Relaxed crystal structures

CaCdVO3Te (P4/nmm), relaxed in r2SCAN:
{"group": "P4/nmm", "origin": 2, "cell": {"a": 4.464, "c": 11.085}, "sites": [["Ca", "2c", 0.25, 0.25, 0.219], ["Cd", "2c", 0.25, 0.25, 0.7704], ["V", "2a", 0.75, 0.25, 0], ["O", "2c", 0.25, 0.25, 0.002], ["O", "4f", 0.75, 0.25, 0.1791], ["Te", "2c", 0.25, 0.25, 0.5098]]}

CaCdVO3Te (P1), relaxed in r2SCAN:
{"group": "P1", "cell": {"a": 5.204, "b": 5.366, "c": 18.369, "alpha": 85.9, "beta": 90.01, "gamma": 90.82}, "sites": [["V", "1a", 0, 0.5, 0.003], ["V", "1a", 0.4898, 0.0116, 0.0102], ["O", "1a", 0.7424, 0.2481, 0.0207], ["O", "1a", 0.7866, 0.755, 0.0181], ["O", "1a", 0.3004, 0.7769, 0.9718], ["O", "1a", 0.2488, 0.2659, 0.9977], ["Ca", "1a", 0.985, 1.0029, 0.1083], ["Ca", "1a", 0.5136, 0.5008, 0.1014], ["O", "1a", 0.0725, 0.4763, 0.1089], ["O", "1a", 0.4248, 0.9425, 0.1063], ["V", "1a", -0.0004, 0.4462, 0.2091], ["V", "1a", 0.5017, 0.9411, 0.2168], ["O", "1a", 0.7012, 0.2387, 0.1923], ["O", "1a", 0.7847, 0.7286, 0.1997], ["O", "1a", 0.2793, 0.6618, 0.2283], ["O", "1a", 0.1975, 0.1588, 0.2267], ["Ca", "1a", 0.0078, 0.8739, 0.3125], ["Ca", "1a", 0.5037, 0.3891, 0.3035], ["O", "1a", 0.9277, 0.4476, 0.3271], ["O", "1a", 0.5771, 0.9453, 0.3085], ["Cd", "1a", 0.8879, 0.3379, 0.4495], ["Te", "1a", 0.3602, 0.0862, 0.4575], ["Cd", "1a", 0.3504, 0.8165, 0.5948], ["Te", "1a", -0.1511, 0.5849, 0.5811], ["Cd", "1a", -0.1359, 0.2869, 0.7152], ["Te", "1a", 0.3576, 0.057, 0.7246], ["Cd", "1a", 0.3457, 0.7189, 0.8512], ["Te", "1a", 0.84, 0.5002, 0.8512]]}

CaCdVO3Te (P21), relaxed in r2SCAN:
{"group": "P2_1", "cell": {"a": 5.261, "b": 5.375, "c": 18.219, "beta": 89.72}, "sites": [["Ca", "2a", 0.7355, 0.03, -0.0054], ["O", "2a", 0.8108, 0.4972, -0.0038], ["V", "2a", 0.7582, 0.4994, 0.0927], ["V", "2a", 0.2417, 0.0049, 0.1137], ["O", "2a", 0.4828, 0.2869, 0.0953], ["O", "2a", 0.5281, 0.7849, 0.0899], ["O", "2a", 0.0058, 0.7163, 0.1189], ["O", "2a", 0.958, 0.2188, 0.112], ["O", "2a", 0.2962, 0.0105, 0.2095], ["Ca", "2a", 0.7343, 0.9751, 0.1894], ["Te", "2a", 0.7566, 0.4859, 0.294], ["Cd", "2a", 0.2535, 0.2605, 0.3039], ["Te", "2a", 0.2503, -0.0467, 0.4316], ["Cd", "2a", 0.7494, 0.7135, 0.4348]]}

CaCdVO3Te (P21), relaxed in r2SCAN:
{"group": "P2_1", "cell": {"a": 5.266, "b": 5.357, "c": 44.137, "beta": 90.15}, "sites": [["V", "2a", 0.2509, 0.0039, 0.0012], ["O", "2a", 0.0302, 0.711, 0.006], ["O", "2a", 0.5301, 0.7922, 0.0053], ["Ca", "2a", 0.7808, 0.9977, 0.0427], ["Ca", "2a", 0.2781, 0.5051, 0.0434], ["O", "2a", 0.2394, 0.0701, 0.0435], ["O", "2a", 0.7371, 0.4368, 0.0437], ["V", "2a", 0.2501, -0.0005, 0.087], ["V", "2a", 0.7537, 0.5, 0.0841], ["O", "2a", 0.0332, 0.7175, 0.0808], ["O", "2a", 0.5338, 0.7931, 0.0805], ["O", "2a", 0.4691, 0.2917, 0.093], ["O", "2a", 0.9697, 0.2163, 0.0911], ["Ca", "2a", 0.7231, 0.0125, 0.1277], ["Ca", "2a", 0.2325, 0.4935, 0.1307], ["O", "2a", 0.2562, 0.9431, 0.1299], ["O", "2a", 0.7657, 0.5647, 0.128], ["V", "2a", 0.2523, -0.001, 0.1743], ["V", "2a", 0.7521, 0.5142, 0.1672], ["O", "2a", 0.0131, 0.7113, 0.1777], ["O", "2a", 0.533, 0.7744, 0.1747], ["O", "2a", 0.494, 0.2774, 0.1683], ["O", "2a", 0.9672, 0.2207, 0.1663], ["O", "2a", 0.2381, 0.0455, 0.214], ["Ca", "2a", 0.7671, 1.0046, 0.2068], ["Te", "2a", 0.745, 0.5099, 0.2499], ["Cd", "2a", 0.2484, 0.2854, 0.2541], ["Te", "2a", 0.2453, 0.9773, 0.3067], ["Cd", "2a", 0.7451, 0.7407, 0.3081], ["Te", "2a", 0.7469, 0.4684, 0.3626], ["Cd", "2a", 0.2469, 0.2387, 0.3623], ["Te", "2a", 0.248, 0.9699, 0.4175], ["Cd", "2a", 0.748, 0.7425, 0.4176], ["Te", "2a", 0.7493, 0.4698, 0.4725], ["Cd", "2a", 0.2494, 0.2424, 0.4725]]}

CaCdVO3Te (P21/m), relaxed in r2SCAN:
{"group": "P2_1/m", "cell": {"a": 6.786, "b": 4.058, "c": 10.337, "beta": 90.96}, "sites": [["Ca", "2e", 0.0861, 0.25, 0.1392], ["Cd", "2e", 0.551, 0.25, 0.3707], ["V", "2e", 0.6526, 0.25, 0.0437], ["O", "2e", 0.3814, 0.25, 0.995], ["O", "2e", 0.7397, 0.25, 0.1981], ["O", "2e", 0.8691, 0.25, 0.9463], ["Te", "2e", 0.741, 0.25, 0.6176]]}

CaVO3 (P21/m), relaxed in r2SCAN:
{"group": "P2_1/m", "cell": {"a": 7.613, "b": 3.674, "c": 5.623, "beta": 112.14}, "sites": [["V", "2e", 0.672, 0.25, 0.085], ["O", "2e", 0.3996, 0.25, 1.012], ["O", "2e", 0.8212, 0.25, 0.4002], ["O", "2e", 0.8364, 0.25, 0.9194], ["Ca", "2e", 0.1172, 0.25, 0.2888]]}

CaCdVO3Te (P21/m), relaxed in r2SCAN:
{"group": "P2_1/m", "cell": {"a": 7.029, "b": 3.969, "c": 49.894, "beta": 89.87}, "sites": [["V", "2e", 0.646, 0.25, 0.0098], ["O", "2e", 0.3871, 0.25, -0.0024], ["O", "2e", 0.7112, 0.25, 0.0425], ["O", "2e", 0.8626, 0.25, 0.9909], ["Ca", "2e", 0.0622, 0.25, 0.0295], ["V", "2e", 0.4026, 0.25, 0.114], ["O", "2e", 0.1447, 0.25, 0.1016], ["O", "2e", 0.4648, 0.25, 0.1468], ["O", "2e", 0.6227, 0.25, 0.0958], ["Ca", "2e", 0.8163, 0.25, 0.1345], ["V", "2e", 0.1439, 0.25, 0.2197], ["O", "2e", 0.8797, 0.25, 0.2088], ["O", "2e", 0.2313, 0.25, 0.2514], ["O", "2e", 0.3511, 0.25, 0.199], ["Ca", "2e", 0.5675, 0.25, 0.2368], ["V", "2e", 0.8904, 0.25, 0.9053], ["O", "2e", 0.6296, 0.25, 0.8938], ["O", "2e", 0.9607, 0.25, 0.9379], ["O", "2e", 0.1028, 0.25, 0.8856], ["Ca", "2e", 0.3063, 0.25, 0.9247], ["V", "2e", 0.1506, 0.25, 0.7997], ["O", "2e", 0.8932, 0.25, 0.7882], ["O", "2e", 0.2089, 0.25, 0.8326], ["O", "2e", 0.3783, 0.25, 0.7823], ["Ca", "2e", 0.57, 0.25, 0.8207], ["Cd", "2e", 0.0579, 0.25, 0.2892], ["Te", "2e", 0.7771, 0.75, 0.2844], ["Te", "2e", 0.3004, 0.25, 0.333], ["Cd", "2e", 0.5858, 0.75, 0.3334], ["Te", "2e", 0.7946, 0.75, 0.3813], ["Cd", "2e", 0.0763, 0.25, 0.3792], ["Te", "2e", 0.2981, 0.25, 0.4258], ["Cd", "2e", 0.5785, 0.75, 0.4292], ["Te", "2e", 0.772, 0.75, 0.478], ["Cd", "2e", 0.0406, 0.25, 0.4676]]}

CaCdVO3Te (P1), relaxed in r2SCAN:
{"group": "P1", "cell": {"a": 7.189, "b": 7.528, "c": 21.377, "alpha": 84.31, "beta": 79.47, "gamma": 90.11}, "sites": [["V", "1a", 0.648, 0.12, 0.021], ["V", "1a", 0.6624, 0.6087, 0.016], ["O", "1a", 0.3822, 0.1228, 0.0119], ["O", "1a", 0.4014, 0.6055, 0.0087], ["O", "1a", 0.6958, 0.1295, 0.0949], ["O", "1a", 0.7306, 0.5624, 0.0898], ["O", "1a", 0.8821, 0.1063, 0.9701], ["O", "1a", 0.8391, 0.6625, 0.9477], ["Ca", "1a", 0.0391, 0.0998, 0.0656], ["Ca", "1a", 0.062, 0.5877, 0.089], ["V", "1a", 0.3593, 0.3724, 0.9764], ["V", "1a", 0.3818, 0.8679, 0.9888], ["O", "1a", 0.6299, 0.3665, 0.988], ["O", "1a", 0.5951, 0.8601, 1.0318], ["O", "1a", 0.3098, 0.3722, 0.9021], ["O", "1a", 0.4042, 0.9037, 0.9099], ["O", "1a", 0.1123, 0.3819, 0.0178], ["O", "1a", 0.1314, 0.8434, 0.0204], ["Ca", "1a", 0.9623, 0.3904, 0.9306], ["Ca", "1a", 1.0389, 0.8896, 0.9238], ["V", "1a", 0.3344, 0.0368, 0.2666], ["V", "1a", 0.3099, 0.5565, 0.2536], ["O", "1a", 0.064, 0.0481, 0.2545], ["O", "1a", 0.0991, 0.5586, 0.2099], ["O", "1a", 0.3855, 0.002, 0.3411], ["O", "1a", 0.2857, 0.5499, 0.3326], ["O", "1a", 0.5812, 0.0419, 0.2243], ["O", "1a", 0.5605, 0.5725, 0.2215], ["Ca", "1a", 0.7325, 0.0268, 0.3113], ["Ca", "1a", 0.6527, 0.5305, 0.3178], ["V", "1a", 0.0473, 0.2975, 0.2232], ["V", "1a", 0.0311, 0.8111, 0.2233], ["O", "1a", 0.3062, 0.2949, 0.2382], ["O", "1a", 0.2971, 0.8169, 0.2267], ["O", "1a", 0.0005, 0.2879, 0.1489], ["O", "1a", -0.0392, 0.8558, 0.1505], ["O", "1a", 0.8171, 0.3125, 0.2755], ["O", "1a", 0.8475, 0.7571, 0.2898], ["Ca", "1a", 0.6567, 0.3201, 0.1763], ["Ca", "1a", 0.6273, 0.8307, 0.1534], ["Cd", "1a", 0.2695, 1.0117, 0.4489], ["Te", "1a", 0.4532, 0.3344, 0.4535], ["Cd", "1a", 1.1326, 0.5348, 0.4461], ["Te", "1a", 0.9307, 0.8495, 0.4419], ["Cd", "1a", 0.7693, 0.9465, 0.5662], ["Te", "1a", 0.8798, 0.3178, 0.5597], ["Cd", "1a", 0.5075, 0.4439, 0.5735], ["Te", "1a", 0.4049, 0.8113, 0.5564], ["Cd", "1a", 0.1979, 0.9141, 0.6712], ["Te", "1a", 0.3, 0.274, 0.6881], ["Cd", "1a", 0.9357, 0.4135, 0.6801], ["Te", "1a", 0.8235, 0.7805, 0.6862], ["Cd", "1a", 0.4355, 0.4164, 0.7948], ["Te", "1a", 0.2483, 0.7406, 0.791], ["Cd", "1a", 0.5715, 0.9323, 0.7983], ["Te", "1a", 0.7718, 0.2451, 0.8052]]}

CaCdVO3Te (P21), relaxed in r2SCAN:
{"group": "P2_1", "cell": {"a": 5.251, "b": 5.568, "c": 29.084, "beta": 87.24}, "sites": [["Ca", "2a", 0.7251, 0.127, 1.0015], ["O", "2a", 0.8366, 0.5579, 0.9984], ["V", "2a", 0.7452, 0.582, 0.057], ["V", "2a", 0.2346, 0.0846, 0.0685], ["O", "2a", 0.4442, 0.3747, 0.0557], ["O", "2a", 0.5234, 0.8619, 0.0591], ["O", "2a", 1.0073, 0.7938, 0.0773], ["O", "2a", 0.9246, 0.3035, 0.0802], ["O", "2a", 0.304, 0.1433, 0.1378], ["Ca", "2a", 0.742, 1.0124, 0.1285], ["Ca", "2a", 0.1973, 0.53, 0.1262], ["V", "2a", 0.2692, 0.9374, 0.1861], ["O", "2a", 0.9867, -0.1952, 0.1786], ["O", "2a", 0.4875, 0.7281, 0.1662], ["O", "2a", 0.3195, 0.0649, 0.2359], ["Cd", "2a", 0.3026, 0.2755, 0.302], ["Te", "2a", 0.8057, 0.4855, 0.2891], ["Te", "2a", 0.2827, -0.0401, 0.3781], ["Cd", "2a", 0.7842, 0.7241, 0.3729], ["Te", "2a", 0.7611, 0.4668, 0.4579], ["Cd", "2a", 0.2607, 0.2353, 0.4596]]}

CaCdVO3Te (P21), relaxed in r2SCAN:
{"group": "P2_1", "cell": {"a": 5.171, "b": 5.145, "c": 11.376, "beta": 71.41}, "sites": [["V", "2a", 0.9892, 0.25, 0.061], ["O", "2a", 0.9961, 0.1353, 0.2001], ["O", "2a", 0.2509, 0.0277, 0.9538], ["O", "2a", 0.2384, 0.5333, 1.0018], ["Ca", "2a", 0.3868, 0.8238, 0.1188], ["Cd", "2a", 0.832, 0.305, 0.3948], ["Te", "2a", 0.3435, 0.5539, 0.3766]]}

CaVO3 (P21), relaxed in r2SCAN:
{"group": "P2_1", "cell": {"a": 5.285, "b": 5.161, "c": 5.896, "beta": 109.68}, "sites": [["V", "2a", 0.0819, 0.25, 0.1149], ["O", "2a", 0.3051, 0.1589, 0.3835], ["O", "2a", 0.1757, 0.0226, 0.9033], ["O", "2a", 0.2291, 0.5288, -0.016], ["Ca", "2a", 0.5499, 0.8048, 0.226]]}

CaCdVO3Te (P21), relaxed in r2SCAN:
{"group": "P2_1", "cell": {"a": 5.213, "b": 5.204, "c": 52.79, "beta": 88.79}, "sites": [["V", "2a", 0.0376, 0.254, 0.0121], ["O", "2a", 0.1564, 0.1656, 0.0403], ["O", "2a", 0.2155, 0.0252, 0.9899], ["O", "2a", 0.2365, 0.5316, 0.9979], ["Ca", "2a", 0.4587, 0.8064, 0.0239], ["V", "2a", 0.6417, 0.2539, 0.1176], ["O", "2a", 0.7582, 0.1651, 0.146], ["O", "2a", 0.8204, 0.0252, 0.0954], ["O", "2a", 0.8411, 0.5315, 0.1035], ["Ca", "2a", 0.0636, 0.8068, 0.1294], ["V", "2a", 0.2354, 0.25, 0.2234], ["O", "2a", 0.3441, 0.1429, 0.2516], ["O", "2a", 0.4194, 0.0258, 0.2012], ["O", "2a", 0.4392, 0.5315, 0.2103], ["Ca", "2a", 0.6646, 0.8154, 0.2349], ["V", "2a", 0.4326, 0.254, 0.9066], ["O", "2a", 0.5511, 0.1654, 0.9348], ["O", "2a", 0.611, 0.0253, 0.8844], ["O", "2a", 0.632, 0.5317, 0.8925], ["Ca", "2a", 0.8542, 0.8067, 0.9184], ["V", "2a", 0.8318, 0.2513, 0.801], ["O", "2a", 0.9412, 0.1607, 0.8296], ["O", "2a", 0.0164, 0.0225, 0.7795], ["O", "2a", 0.0354, 0.5296, 0.7878], ["Ca", "2a", 0.2584, 0.8103, 0.8129], ["Cd", "2a", 0.3033, 0.3162, 0.2912], ["Te", "2a", 0.803, 0.555, 0.2876], ["Te", "2a", 0.2846, 0.024, 0.336], ["Cd", "2a", 0.7838, 0.7836, 0.3357], ["Te", "2a", 0.7763, 0.5265, 0.3829], ["Cd", "2a", 0.2765, 0.2915, 0.3828], ["Te", "2a", 0.2655, 0.0272, 0.4297], ["Cd", "2a", 0.7655, 0.7929, 0.4297], ["Te", "2a", 0.7552, 0.5273, 0.4765], ["Cd", "2a", 0.2552, 0.2927, 0.4766]]}

CaCdVO3Te (P1), relaxed in r2SCAN:
{"group": "P1", "cell": {"a": 5.349, "b": 5.114, "c": 52.79, "alpha": 90.05, "beta": 88.78, "gamma": 90.08}, "sites": [["V", "1a", 0.02, 0.25, 0.0121], ["O", "1a", 0.1296, 0.1594, 0.0406], ["O", "1a", 0.2016, 0.0208, 0.9905], ["O", "1a", 0.2204, 0.528, 0.9985], ["Ca", "1a", 0.4465, 0.8088, 0.0235], ["V", "1a", 0.9511, 0.7494, 0.9876], ["O", "1a", 0.8333, 0.6492, 0.9595], ["O", "1a", 0.7722, 0.5259, 0.01], ["O", "1a", 0.7512, 0.0315, 0.0008], ["Ca", "1a", 0.525, 0.3109, 0.9763], ["V", "1a", 0.6178, 0.2557, 0.1171], ["O", "1a", 0.7316, 0.1617, 0.1454], ["O", "1a", 0.7958, 0.0299, 0.0948], ["O", "1a", 0.8176, 0.5359, 0.1037], ["Ca", "1a", 0.0441, 0.8132, 0.1287], ["V", "1a", 0.5481, 0.7554, 0.0929], ["O", "1a", 0.4349, 0.6604, 0.0646], ["O", "1a", 0.37, 0.5298, 0.1152], ["O", "1a", 0.3482, 0.0354, 0.1063], ["Ca", "1a", 0.1217, 0.3129, 0.0814], ["V", "1a", 0.2182, 0.2572, 0.2221], ["O", "1a", 0.3321, 0.1631, 0.2503], ["O", "1a", 0.396, 0.0313, 0.1997], ["O", "1a", 0.4179, 0.5373, 0.2086], ["Ca", "1a", 0.6443, 0.8145, 0.2337], ["V", "1a", 0.1481, 0.7569, 0.1978], ["O", "1a", 0.034, 0.6619, 0.1696], ["O", "1a", 0.9705, 0.5313, 0.2203], ["O", "1a", 0.9484, 0.0371, 0.2113], ["Ca", "1a", 0.722, 0.3141, 0.1863], ["V", "1a", 0.818, 0.2585, 0.327], ["O", "1a", 0.9306, 0.1642, 0.3553], ["O", "1a", 0.9963, 0.0326, 0.3047], ["O", "1a", 1.018, 0.5386, 0.3136], ["Ca", "1a", 0.2447, 0.8161, 0.3386], ["V", "1a", 0.7485, 0.7582, 0.3028], ["O", "1a", 0.6346, 0.6632, 0.2745], ["O", "1a", 0.5705, 0.5327, 0.3252], ["O", "1a", 0.5486, 0.0385, 0.3162], ["Ca", "1a", 0.3221, 0.3156, 0.2912], ["V", "1a", 0.413, 0.2579, 0.4326], ["O", "1a", 0.5219, 0.1545, 0.4606], ["O", "1a", 0.5956, 0.033, 0.4101], ["O", "1a", 0.6147, 0.5381, 0.4192], ["Ca", "1a", 0.8439, 0.822, 0.4426], ["V", "1a", 0.3475, 0.7579, 0.4078], ["O", "1a", 0.2381, 0.6633, 0.3794], ["O", "1a", 0.1649, 0.533, 0.4298], ["O", "1a", 0.1461, 0.0394, 0.4207], ["Ca", "1a", 0.9188, 0.3184, 0.3962], ["Cd", "1a", 0.6159, 0.177, 0.5029], ["Te", "1a", 0.8614, 0.6755, 0.5002], ["Cd", "1a", 0.0769, 0.685, 0.5483], ["Te", "1a", 0.3188, 0.1843, 0.5477], ["Cd", "1a", 0.5677, 0.1824, 0.5946], ["Te", "1a", 0.8083, 0.6829, 0.595], ["Cd", "1a", 0.0595, 0.6835, 0.6417], ["Te", "1a", 0.2998, 0.1837, 0.6415], ["Cd", "1a", 0.5492, 0.1838, 0.6883], ["Te", "1a", 0.7894, 0.6841, 0.6884], ["Cd", "1a", 0.0395, 0.6842, 0.7352], ["Te", "1a", 0.2798, 0.1845, 0.7352], ["Cd", "1a", 0.5297, 0.1848, 0.782], ["Te", "1a", 0.7697, 0.6851, 0.782], ["Cd", "1a", 0.0185, 0.6845, 0.8289], ["Te", "1a", 0.2593, 0.185, 0.8287], ["Cd", "1a", 0.501, 0.1875, 0.8759], ["Te", "1a", 0.7471, 0.6871, 0.8756], ["Cd", "1a", 0.0227, 0.6789, 0.9203], ["Te", "1a", 0.2655, 0.1803, 0.9238]]}

CaCdVO3Te (P21), relaxed in r2SCAN+rVV10:
{"group": "P2_1", "cell": {"a": 5.251, "b": 5.337, "c": 43.757, "beta": 90.16}, "sites": [["V", "2a", 0.2508, 0.0039, 0.0011], ["O", "2a", 0.0316, 0.7107, 0.006], ["O", "2a", 0.5314, 0.7928, 0.0053], ["Ca", "2a", 0.781, 0.9981, 0.0429], ["Ca", "2a", 0.2788, 0.5053, 0.0436], ["O", "2a", 0.24, 0.0698, 0.0438], ["O", "2a", 0.7376, 0.4373, 0.0438], ["V", "2a", 0.2503, 1, 0.0875], ["V", "2a", 0.754, 0.5004, 0.0847], ["O", "2a", 0.0344, 0.7169, 0.0813], ["O", "2a", 0.5352, 0.7937, 0.0811], ["O", "2a", 0.4681, 0.2927, 0.0934], ["O", "2a", 0.9686, 0.2158, 0.0916], ["Ca", "2a", 0.7231, 0.0123, 0.1286], ["Ca", "2a", 0.2328, 0.4941, 0.1316], ["O", "2a", 0.2557, 0.9438, 0.1306], ["O", "2a", 0.7658, 0.5645, 0.1287], ["V", "2a", 0.2518, 0.9988, 0.1754], ["V", "2a", 0.7524, 0.5144, 0.1684], ["O", "2a", 0.0152, 0.7117, 0.1788], ["O", "2a", 0.5337, 0.7766, 0.1756], ["O", "2a", 0.4928, 0.2785, 0.1695], ["O", "2a", 0.9671, 0.2203, 0.1673], ["O", "2a", 0.2391, 0.0455, 0.2155], ["Ca", "2a", 0.7655, 0.0075, 0.2082], ["Te", "2a", 0.7444, 0.5148, 0.2501], ["Cd", "2a", 0.2476, 0.2966, 0.2548], ["Te", "2a", 0.2448, 0.981, 0.3069], ["Cd", "2a", 0.7446, 0.7491, 0.3087], ["Te", "2a", 0.7467, 0.4703, 0.3628], ["Cd", "2a", 0.2468, 0.2446, 0.3626], ["Te", "2a", 0.248, 0.9714, 0.4176], ["Cd", "2a", 0.748, 0.7483, 0.4178], ["Te", "2a", 0.7493, 0.471, 0.4726], ["Cd", "2a", 0.2493, 0.2481, 0.4726]]}

CaCdVO3Te (P21), relaxed in r2SCAN+rVV10:
{"group": "P2_1", "cell": {"a": 5.19, "b": 5.172, "c": 52.485, "beta": 88.75}, "sites": [["V", "2a", 0.0381, 0.2541, 0.0121], ["O", "2a", 0.1589, 0.16, 0.0403], ["O", "2a", 0.2146, 0.0268, 0.9893], ["O", "2a", 0.238, 0.5332, 0.9981], ["Ca", "2a", 0.4581, 0.8084, 0.0243], ["V", "2a", 0.6412, 0.254, 0.1177], ["O", "2a", 0.7595, 0.1591, 0.1461], ["O", "2a", 0.8186, 0.0269, 0.095], ["O", "2a", 0.8416, 0.5331, 0.1038], ["Ca", "2a", 0.0621, 0.8092, 0.1298], ["V", "2a", 0.2331, 0.2494, 0.2236], ["O", "2a", 0.343, 0.1363, 0.2519], ["O", "2a", 0.4165, 0.0269, 0.201], ["O", "2a", 0.438, 0.5324, 0.2107], ["Ca", "2a", 0.6621, 0.817, 0.2355], ["V", "2a", 0.4341, 0.2541, 0.9064], ["O", "2a", 0.5545, 0.1597, 0.9347], ["O", "2a", 0.6112, 0.0271, 0.8837], ["O", "2a", 0.6344, 0.5334, 0.8925], ["Ca", "2a", 0.8547, 0.8089, 0.9186], ["V", "2a", 0.8344, 0.2507, 0.8008], ["O", "2a", 0.945, 0.1543, 0.8294], ["O", "2a", 0.0187, 0.0231, 0.7789], ["O", "2a", 0.0391, 0.5304, 0.7877], ["Ca", "2a", 0.2603, 0.8124, 0.8129], ["Cd", "2a", 0.3046, 0.3126, 0.2914], ["Te", "2a", 0.8046, 0.5509, 0.2876], ["Te", "2a", 0.2845, 0.0183, 0.3361], ["Cd", "2a", 0.7836, 0.7791, 0.3358], ["Te", "2a", 0.7763, 0.5208, 0.383], ["Cd", "2a", 0.2766, 0.2875, 0.3829], ["Te", "2a", 0.2653, 0.0216, 0.4298], ["Cd", "2a", 0.7652, 0.7893, 0.4297], ["Te", "2a", 0.7552, 0.5216, 0.4766], ["Cd", "2a", 0.2552, 0.289, 0.4766]]}

CaCdVO3Te (P21), relaxed in r2SCAN:
{"group": "P2_1", "cell": {"a": 5.138, "b": 5.283, "c": 32.01, "beta": 93.69}, "sites": [["Ca", "2a", 0.0166, 0, 0.4607], ["Ca", "2a", 0.2629, 0.8718, 0.7169], ["Ca", "2a", 0.2691, 0.3072, 0.3616], ["Cd", "2a", 0.2054, 0.8261, 0.8831], ["Cd", "2a", 0.2661, 0.8343, 0.0388], ["Cd", "2a", 0.3328, 0.8575, 0.1905], ["V", "2a", 0.1755, 0.3735, 0.6572], ["V", "2a", 0.3077, 0.8015, 0.3021], ["V", "2a", 0.4549, 0.4425, 0.4799], ["O", "2a", 0.0336, 0.6024, 0.3234], ["O", "2a", 0.038, 0.0538, 0.307], ["O", "2a", 0.0573, 0.4841, 0.6102], ["O", "2a", 0.2644, 0.7202, 0.5022], ["O", "2a", 0.2886, 0.2139, 0.516], ["O", "2a", 0.3208, 0.3497, 0.4329], ["O", "2a", 0.3893, 0.6794, 0.2556], ["O", "2a", 0.4537, 0.124, 0.661], ["O", "2a", 0.4628, 0.5735, 0.6793], ["Te", "2a", 0.1658, 0.6006, 0.8037], ["Te", "2a", 0.2341, 0.5741, 0.9612], ["Te", "2a", 0.295, 0.5717, 0.1162]]}
